Relaxed structures from a DFT study of an O vacancy holding one H in amorphous In-Zn oxide (In:Zn = 2:1)

They can include metastable forms and reference structures, such as a clean host or a free molecule. Learned potentials proposed many of the starting structures, and made any amorphous part.

A periodic cell (HIn48O95Zn24, charge +1), relaxed in r2SCAN:
168
Lattice="13.0123 0 0 0 13.0123 0 0 0 13.0123" pbc="T T T"
O 8.86 8.789 0.099
O 3.706 1.29 0.645
Zn 5.695 5.415 0.564
O 10.794 6.581 0.636
In 2.735 12.327 0.655
Zn 7.656 0.444 0.825
In 9.282 2.955 0.902
O 2.722 7.912 0.918
In 4.199 9.379 0.909
O 0.93 5.576 1.042
Zn 9.599 10.652 1.035
O 7.72 11.404 0.984
O 7.243 6.466 1.136
Zn 1.185 9.217 1.371
O 0.267 12.104 1.365
In 12.163 1.005 1.544
O 0.955 2.267 1.498
O 4.001 5.51 1.608
O 11.24 2.943 1.662
In 7.319 8.725 1.714
O 2.694 10.512 1.848
O 10.467 12.668 2.1
In 13.005 4.085 2.191
O 10.829 9.724 2.239
O 8.272 1.45 2.3
O 5.639 2.839 2.318
In 11.202 7.455 2.431
O 8.687 4.081 2.57
In 2.294 6.688 2.629
O 0.384 7.87 2.562
O 5.375 8.844 2.565
O 2.831 0.065 2.742
In 4.825 0.926 2.669
Zn 6.772 11.842 2.717
O 8.876 7.802 2.916
In 12.002 11.427 2.907
In 7.946 5.925 3.143
Zn 7.291 2.772 3.332
In 4.428 4.241 3.273
O 11.524 5.384 3.321
Zn 10.48 3.749 3.459
O 7.654 10.303 3.512
Zn 9.47 0.555 3.582
O 12.646 0.566 3.696
In 1.609 1.498 3.77
In 2.517 11.373 3.835
O 0.671 10.486 3.948
O 0.472 3.258 4.032
O 2.699 5.212 4.049
O 6.1 5.421 3.995
In 9.697 9.498 4.064
O 3.7 2.305 4.179
Zn 4.591 8.582 4.25
H 4.936 11.076 4.251
O 2.694 7.927 4.368
O 11.237 8.054 4.484
O 10.167 2.22 4.595
In 0.469 8.332 4.617
O 4.268 10.599 4.777
O 11.105 11.059 4.788
O 8.831 5.622 5.067
O 8.476 12.6 5.065
O 7.028 2.61 5.23
Zn 0.978 4.594 5.211
Zn 11.89 1.546 5.314
Zn 7.383 10.821 5.379
O 1.767 12.89 5.365
In 10.98 6.221 5.512
O 0.141 6.447 5.635
In 3.354 6.324 5.835
O 5.176 7.512 5.83
In 0.011 11.515 5.763
O 5.436 0.122 5.871
In 4.87 2.316 5.964
In 8.978 3.624 5.996
In 6.546 5.738 6.04
O 8.969 9.802 5.986
O 10.934 4.352 6.403
O 4.702 4.569 6.395
O 0.491 9.414 6.368
In 7.41 0.793 6.51
In 9.933 11.774 6.475
O 0.174 2.278 6.648
Zn 4.832 11.58 6.708
O 11.69 12.947 6.715
O 1.991 4.979 6.762
O 6.535 10.463 7.099
In 1.514 0.761 7.359
O 8.846 2.118 7.375
O 7.683 4.687 7.416
O 10.789 7.416 7.437
O 3.214 2.031 7.535
Zn 0.893 6.503 7.486
O 2.673 7.579 7.53
Zn 12.041 8.939 7.536
O 7.398 7.437 7.578
In 5.549 8.64 7.596
In 9.131 8.658 7.661
O 0.993 11.592 7.677
O 5.936 1.948 7.778
Zn 3.257 3.998 7.779
O 4.02 10.238 7.805
In 12.081 3.519 7.86
In 1.987 9.657 7.854
O 10.954 10.464 7.912
O 8.496 12.505 7.895
Zn 7.184 3.161 8.547
O 0.009 5.186 8.717
O 0.252 8.038 8.82
In 12.106 12.014 8.753
Zn 9.499 1.382 8.973
In 4.491 1.11 9.059
In 7.841 6.028 9.132
In 7.402 11.183 9.087
O 0.401 0.73 9.194
O 5.137 7.515 9.301
O 3.096 12.564 9.263
O 3.128 4.994 9.451
O 9.813 5.597 9.535
In 11.568 6.672 9.467
O 8.653 9.508 9.46
O 11.015 2.898 9.57
In 3.12 7.187 9.578
O 5.787 12.526 9.598
O 10.702 0.17 9.887
O 6.58 4.555 9.931
O 2.538 9.346 9.95
In 4.1 10.9 10.031
O 7.958 2.103 10.078
Zn 1.555 12.589 10.329
O 5.956 9.996 10.401
O 0.112 11.125 10.424
In 1.155 4.742 10.532
In 12.232 1.602 10.678
O 4.452 2.258 10.749
Zn 6.981 0.638 10.767
Zn 10.46 4.314 10.826
O 11.405 8.281 10.812
In 0.51 8.919 10.794
In 4.671 4.361 10.852
O 7.908 7.118 11.007
O 1.677 6.828 11.125
O 8.059 11.855 11.064
O 0.708 2.852 11.242
O 12.157 5.334 11.21
In 6.037 7.974 11.17
In 9.686 9.331 11.245
Zn 7.586 3.545 11.381
In 9.804 12.834 11.756
O 4.761 6.384 11.892
O 2.807 4.195 12.068
O 1.558 0.114 12.162
O 9.141 4.4 12.306
O 10.57 10.968 12.325
In 6.358 11.185 12.276
O 11.732 0.582 12.446
O 4.118 11.075 12.434
In 12.679 11.562 12.461
O 6.21 0.325 12.552
O 8.852 1.436 12.6
Zn 5.174 1.986 12.629
O 6.014 3.759 12.557
In 2.076 2.267 12.699
O 0.459 9.633 12.719
In 2.832 6.114 12.844
In 8.892 6.562 12.79
Zn 12.436 6.066 12.899
O 6.06 9.119 12.98

A periodic cell (HIn48O95Zn24, charge +1), relaxed in HSE06:
168
Lattice="13.0123 0 0 0 13.0123 0 0 0 13.0123" pbc="T T T"
O 8.84 8.739 0.07
O 3.697 1.302 0.622
Zn 5.692 5.407 0.563
O 10.784 6.592 0.645
In 2.81 12.33 0.617
Zn 7.648 0.449 0.8
In 9.275 2.95 0.895
O 2.744 7.906 0.932
In 4.217 9.376 0.931
O 7.698 11.407 0.99
O 0.926 5.57 1.06
O 7.244 6.457 1.148
Zn 9.637 10.853 1.126
Zn 1.201 9.213 1.348
O 0.193 12.094 1.378
In 12.143 0.993 1.528
O 0.919 2.271 1.474
O 3.993 5.507 1.617
O 11.222 2.924 1.659
In 7.347 8.723 1.693
O 2.701 10.532 1.822
O 10.429 12.635 2.111
In 12.983 4.075 2.185
O 8.253 1.453 2.289
O 5.614 2.846 2.335
O 10.804 9.74 2.263
In 11.194 7.466 2.429
O 8.669 4.085 2.543
In 2.282 6.682 2.626
O 0.385 7.883 2.564
O 5.408 8.878 2.574
O 2.809 0.081 2.714
In 4.805 0.942 2.671
Zn 6.745 11.818 2.721
O 8.862 7.801 2.928
In 11.993 11.431 2.941
In 7.947 5.925 3.146
Zn 7.278 2.778 3.327
In 4.419 4.244 3.283
O 11.537 5.378 3.302
Zn 10.449 3.772 3.443
O 7.678 10.317 3.532
Zn 9.439 0.577 3.59
O 12.611 0.589 3.666
In 1.585 1.49 3.747
In 2.5 11.394 3.799
O 0.508 3.262 4.008
O 2.711 5.226 4.049
O 6.111 5.406 4
O 0.679 10.494 3.961
In 9.694 9.487 4.079
O 3.698 2.292 4.186
Zn 4.585 8.586 4.249
H 4.899 11.099 4.268
O 2.694 7.913 4.362
O 11.235 8.04 4.473
O 10.155 2.246 4.598
In 0.468 8.331 4.614
O 4.223 10.61 4.763
O 11.123 11.042 4.81
O 8.873 5.583 5.032
O 8.504 12.608 5.089
O 7.023 2.596 5.232
Zn 0.984 4.606 5.193
Zn 11.876 1.544 5.309
O 1.726 12.914 5.34
Zn 7.421 10.827 5.405
In 10.976 6.222 5.512
O 0.131 6.453 5.629
In 3.337 6.326 5.838
O 5.168 7.486 5.845
In 0.022 11.493 5.779
O 5.463 0.096 5.881
In 4.87 2.278 5.954
In 8.978 3.622 6.001
In 6.496 5.686 6.038
O 9 9.791 6.009
O 10.918 4.374 6.43
O 4.678 4.544 6.379
O 0.507 9.401 6.37
In 7.417 0.787 6.52
In 9.955 11.772 6.487
O 0.138 2.303 6.66
Zn 4.863 11.55 6.717
O 11.716 12.942 6.703
O 1.986 4.981 6.756
O 6.55 10.422 7.112
In 1.472 0.789 7.322
O 8.828 2.125 7.38
O 7.67 4.694 7.397
O 10.78 7.43 7.442
O 3.2 1.996 7.533
Zn 0.883 6.5 7.484
O 2.658 7.57 7.537
Zn 12.041 8.94 7.536
O 7.402 7.438 7.624
In 5.559 8.614 7.602
In 9.121 8.653 7.686
O 1.025 11.598 7.667
O 5.916 1.937 7.766
Zn 3.242 3.979 7.77
In 2.002 9.655 7.847
O 4.031 10.21 7.806
In 12.076 3.556 7.868
O 10.998 10.494 7.908
O 8.496 12.478 7.875
Zn 7.157 3.153 8.538
O 0.011 5.194 8.735
In 12.131 12.026 8.748
O 0.238 8.036 8.835
In 4.488 1.081 9.049
Zn 9.517 1.447 8.99
In 7.852 6.008 9.133
In 7.433 11.171 9.094
O 0.422 0.723 9.187
O 5.101 7.558 9.326
O 3.138 12.526 9.341
O 3.124 4.987 9.45
O 9.826 5.615 9.54
In 11.574 6.688 9.483
O 8.71 9.523 9.49
O 5.819 12.516 9.548
O 11.04 2.91 9.577
In 3.104 7.181 9.576
O 10.719 0.192 9.863
O 6.563 4.553 9.904
O 2.525 9.348 9.936
In 4.129 10.857 10.017
O 7.958 2.113 10.083
Zn 1.562 12.581 10.338
O 5.98 9.995 10.419
O 0.098 11.138 10.43
In 1.163 4.746 10.543
Zn 6.985 0.624 10.738
In 12.254 1.601 10.661
O 4.481 2.266 10.703
Zn 10.478 4.335 10.836
In 4.664 4.36 10.847
O 11.416 8.292 10.825
In 0.507 8.944 10.78
O 7.862 7.048 11.012
O 1.699 6.819 11.132
O 8.071 11.864 11.064
O 0.731 2.842 11.214
O 12.177 5.343 11.222
In 6.038 7.962 11.181
In 9.72 9.351 11.296
Zn 7.573 3.567 11.369
In 9.82 12.847 11.715
O 4.758 6.371 11.895
O 2.801 4.189 12.075
O 1.559 0.09 12.187
O 9.14 4.395 12.306
In 6.375 11.177 12.274
O 11.743 0.589 12.422
O 10.564 11 12.355
O 6.207 0.319 12.525
O 6 3.757 12.54
O 4.154 11.061 12.45
In 12.685 11.565 12.468
O 8.885 1.418 12.61
Zn 5.161 1.975 12.583
In 2.052 2.268 12.709
O 0.467 9.639 12.7
In 8.877 6.556 12.792
In 2.843 6.106 12.85
Zn 12.432 6.085 12.912
O 6.056 9.108 12.982
